Relaxed point defects in ZnTe (P63mc)

Each is one defect in a periodic cell, named by the atoms that it adds and removes. Nearby atoms may have rearranged, and its site needn't be the most stable one. Unless it was free, the lattice is the bulk crystal's, which may come from another functional.

One interstitial H atom (HTe24Zn24, charge +1), loosely relaxed in r2SCAN:
49
Lattice="8.6241 0 -7.101 -4.3121 7.4687 -7.101 4.3121 7.4687 7.101" pbc="T T T"
H 5.422 9.414 -11.13
Zn 4.309 4.979 -10.595
Zn 2.018 8.664 -10.586
Te 4.259 4.975 -7.962
Te 2.095 8.693 -7.966
Te 6.423 8.724 -7.917
Zn 2.099 6.201 -7.07
Zn 6.402 6.21 -7.069
Zn 4.211 9.988 -7.088
Zn 8.614 9.955 -7.06
Zn 6.433 13.681 -7.086
Te 8.303 2.694 -4.538
Te 4.268 2.522 -4.425
Te -2.156 6.197 -4.441
Te 2.158 6.251 -4.426
Te 6.423 6.271 -4.42
Te 0.075 10.016 -4.433
Te 4.342 9.99 -4.447
Te 8.644 9.981 -4.422
Te 6.484 13.7 -4.432
Zn 2.13 1.256 -3.534
Zn 0.028 4.984 -3.546
Zn 4.292 4.998 -3.497
Zn 8.604 5.157 -3.48
Zn 2.23 8.728 -3.523
Zn 6.495 8.758 -3.529
Zn 4.329 12.466 -3.528
Zn -1.618 8.444 -3.31
Te 2.104 1.242 -0.867
Te -0.052 5.004 -0.894
Te 4.274 4.972 -0.858
Te 8.57 4.999 -0.864
Te 2.121 8.705 -0.878
Te 6.418 8.719 -0.884
Te 10.696 8.694 -0.896
Te -0.038 12.439 -0.858
Te 4.266 12.441 -0.882
Zn -0.08 2.485 -0.143
Zn 4.253 2.481 0.012
Zn 2.12 6.214 0.019
Zn 6.411 6.246 0.032
Zn 4.265 9.951 0.015
Zn 8.556 9.953 0.029
Zn 2.118 13.687 0.003
Te 2.162 6.241 2.668
Te 6.476 6.244 2.682
Te 4.307 9.976 2.668
Zn 4.325 5.037 3.61
Zn 2.17 8.73 3.565

One interstitial H atom (HTe24Zn24, charge -1), loosely relaxed in r2SCAN:
49
Lattice="8.6241 0 -7.101 -4.3121 7.4687 -7.101 4.3121 7.4687 7.101" pbc="T T T"
H 4.436 7.568 -13.315
Zn 4.376 5.053 -10.638
Zn 2.268 8.733 -10.633
Te 4.302 5.014 -7.99
Te 2.189 8.677 -7.98
Te 6.498 8.709 -7.938
Zn 4.325 2.522 -7.132
Zn 2.063 6.146 -7.122
Zn 6.545 6.179 -7.142
Zn 4.318 9.929 -7.072
Zn 8.681 1.71 -6.844
Zn -2.879 6.681 -6.803
Te 4.423 2.528 -4.482
Te 6.529 6.278 -4.463
Te 0.063 9.981 -4.457
Te 6.515 13.721 -4.464
Te 8.714 2.56 -4.363
Te -2.051 6.262 -4.35
Te 2.22 6.253 -4.447
Te 4.378 10.015 -4.427
Te 8.699 10.023 -4.447
Zn 2.231 1.286 -3.663
Zn 8.68 5.058 -3.552
Zn 6.553 8.766 -3.562
Zn 4.391 5.016 -3.55
Zn -2.089 8.749 -3.47
Zn 2.228 8.747 -3.543
Zn 0.108 5.006 -3.446
Zn 4.41 12.495 -3.433
Te 2.315 1.32 -1.035
Te 10.721 8.664 -0.959
Te -0.073 12.398 -0.95
Te 8.564 4.941 -0.909
Te 4.312 5.023 -0.899
Te 2.187 8.709 -0.894
Te 6.482 8.74 -0.909
Te -0.008 4.814 -0.839
Te 4.168 12.515 -0.843
Zn 2.057 6.19 -0.052
Zn 4.339 10.042 -0.051
Zn 4.393 2.533 -0.01
Zn 10.711 6.172 -0.042
Zn 6.462 6.256 -0.006
Zn 0.042 9.943 0.013
Te 6.545 6.243 2.636
Te 2.215 6.258 2.616
Te 4.381 10.01 2.622
Zn 4.384 5.013 3.509
Zn 2.238 8.746 3.504

One interstitial H atom (HTe24Zn24, charge -3), loosely relaxed in r2SCAN:
49
Lattice="8.6241 0 -7.101 -4.3121 7.4687 -7.101 4.3121 7.4687 7.101" pbc="T T T"
Zn 4.293 5.628 -10.574
Zn 5.434 8.28 -10.423
H 4.263 7.335 -9.79
Te 4.329 4.905 -8.014
Te 6.497 8.702 -7.991
Te 2.142 8.584 -7.871
Zn 2.173 6.098 -7.062
Zn 6.47 6.215 -7.129
Zn 4.308 9.877 -7.051
Zn 6.489 13.593 -7.123
Zn 0.049 9.898 -6.966
Te 9.458 2.85 -4.823
Te 4.169 2.523 -4.601
Te -1.995 6.224 -4.607
Te 6.521 6.227 -4.496
Te 6.397 13.937 -4.547
Te 2.193 6.289 -4.434
Te 0.074 9.945 -4.378
Te 4.443 9.969 -4.421
Te 8.685 10.144 -4.441
Zn 4.45 12.492 -3.658
Zn 0.076 4.995 -3.59
Zn 4.339 4.994 -3.649
Zn 6.647 8.723 -3.645
Zn 2.236 8.826 -3.601
Zn 7.778 4.181 -3.354
Zn 6.298 2.427 -3.042
Te 2.214 1.213 -1.017
Te 4.321 4.884 -0.967
Te 0.01 4.968 -0.963
Te 6.48 8.605 -0.97
Te 10.804 8.638 -1.002
Te 0.026 12.408 -0.988
Te 4.342 12.385 -0.975
Te 8.668 4.874 -0.945
Te 2.165 8.664 -0.932
Zn -0.003 2.42 -0.108
Zn 6.51 6.08 -0.061
Zn 4.323 9.89 -0.07
Zn 8.646 9.852 -0.125
Zn 2.161 13.663 -0.118
Zn 2.213 6.171 0.039
Zn 0.031 9.943 0.034
Te 6.529 6.2 2.587
Te 2.191 6.293 2.632
Te 4.348 9.991 2.584
Zn 4.329 4.991 3.408
Zn 2.168 8.751 3.414
Zn 6.458 8.675 3.457

One interstitial H atom (HTe24Zn24, charge -2, atomic moments summing to 0.5 μB), loosely relaxed in r2SCAN:
49
Lattice="8.6241 0 -7.101 -4.3121 7.4687 -7.101 4.3121 7.4687 7.101" pbc="T T T"
Zn 4.387 5.659 -10.483
Zn 5.674 8.185 -10.336
H 4.423 7.289 -9.787
Te 2.193 8.716 -8.075
Te 4.336 4.914 -7.961
Te 6.537 8.733 -7.931
Zn 2.207 6.248 -7.131
Zn 6.47 6.216 -7.117
Zn 0.089 9.965 -7.069
Zn 4.334 9.918 -7.049
Te 8.756 2.525 -4.63
Te -1.954 6.186 -4.625
Te 6.443 13.794 -4.551
Te 4.323 2.58 -4.509
Te 2.194 6.318 -4.477
Te 6.547 6.29 -4.485
Te -0.045 9.984 -4.469
Te 4.378 9.968 -4.421
Te 8.691 10.154 -4.427
Zn 6.548 1.404 -3.67
Zn 2.219 1.261 -3.628
Zn 0.123 4.959 -3.588
Zn 4.375 5.105 -3.609
Zn 6.626 8.778 -3.607
Zn 2.118 8.855 -3.608
Zn 4.362 12.476 -3.622
Zn 7.374 4.186 -3.062
Te 2.232 1.257 -0.987
Te 0.032 4.993 -0.951
Te 4.324 4.976 -0.954
Te 10.798 8.694 -1.014
Te 0.048 12.436 -1.01
Te 4.378 12.444 -0.968
Te 8.667 4.926 -0.875
Te 2.18 8.719 -0.936
Te 6.491 8.663 -0.941
Zn 0.025 2.456 -0.168
Zn 10.854 6.215 -0.094
Zn 4.345 9.947 -0.059
Zn 2.187 13.688 -0.149
Zn 6.504 6.161 -0.023
Zn 8.643 9.881 -0.043
Zn 2.213 6.236 0.054
Zn 0.082 9.994 0.058
Te 2.086 6.206 2.641
Te 6.512 6.254 2.614
Te 4.371 9.957 2.594
Zn 4.294 5.024 3.379
Zn 2.151 8.688 3.389

One interstitial H atom (HTe24Zn24, atomic moments summing to 0.6 μB), loosely relaxed in r2SCAN:
49
Lattice="8.6241 0 -7.101 -4.3121 7.4687 -7.101 4.3121 7.4687 7.101" pbc="T T T"
H 5.481 9.363 -11.08
Zn 4.338 5.009 -10.593
Te 2.125 8.699 -7.979
Te 4.277 4.968 -7.949
Te 6.477 8.685 -7.923
Zn 8.52 2.506 -7.187
Zn 2.12 6.214 -7.068
Zn -0.033 9.944 -7.081
Zn 4.292 9.943 -7.099
Zn 8.616 9.948 -7.057
Zn 6.434 13.68 -7.089
Zn 6.436 6.192 -7.048
Te 8.12 2.795 -4.615
Te 4.208 2.496 -4.399
Te -2.12 6.185 -4.434
Te 2.173 6.244 -4.422
Te 6.421 6.324 -4.404
Te 0.111 9.984 -4.434
Te 4.35 10.005 -4.446
Te 8.646 9.998 -4.416
Te 6.491 13.706 -4.43
Zn 2.087 1.245 -3.488
Zn 6.349 1.223 -3.512
Zn 0.034 4.978 -3.549
Zn 4.321 4.99 -3.516
Zn 8.579 5.124 -3.495
Zn 2.235 8.731 -3.526
Zn 10.773 8.71 -3.544
Zn 6.488 8.793 -3.525
Zn 0.021 12.459 -3.529
Zn 4.335 12.474 -3.527
Zn -1.858 8.59 -3.428
Te -0.028 5.003 -0.909
Te 4.281 4.966 -0.869
Te 8.578 4.979 -0.863
Te 2.135 8.703 -0.875
Te 6.425 8.71 -0.877
Te 10.691 8.691 -0.91
Te -0.029 12.434 -0.874
Te 4.281 12.445 -0.878
Te 2.093 1.25 -0.829
Zn 2.129 6.21 0.023
Zn 6.417 6.23 0.037
Zn 4.275 9.949 0.016
Zn 2.124 13.681 0.027
Zn 8.558 9.944 0.055
Te 2.156 6.217 2.671
Te 6.477 6.246 2.69
Te 4.287 9.962 2.671
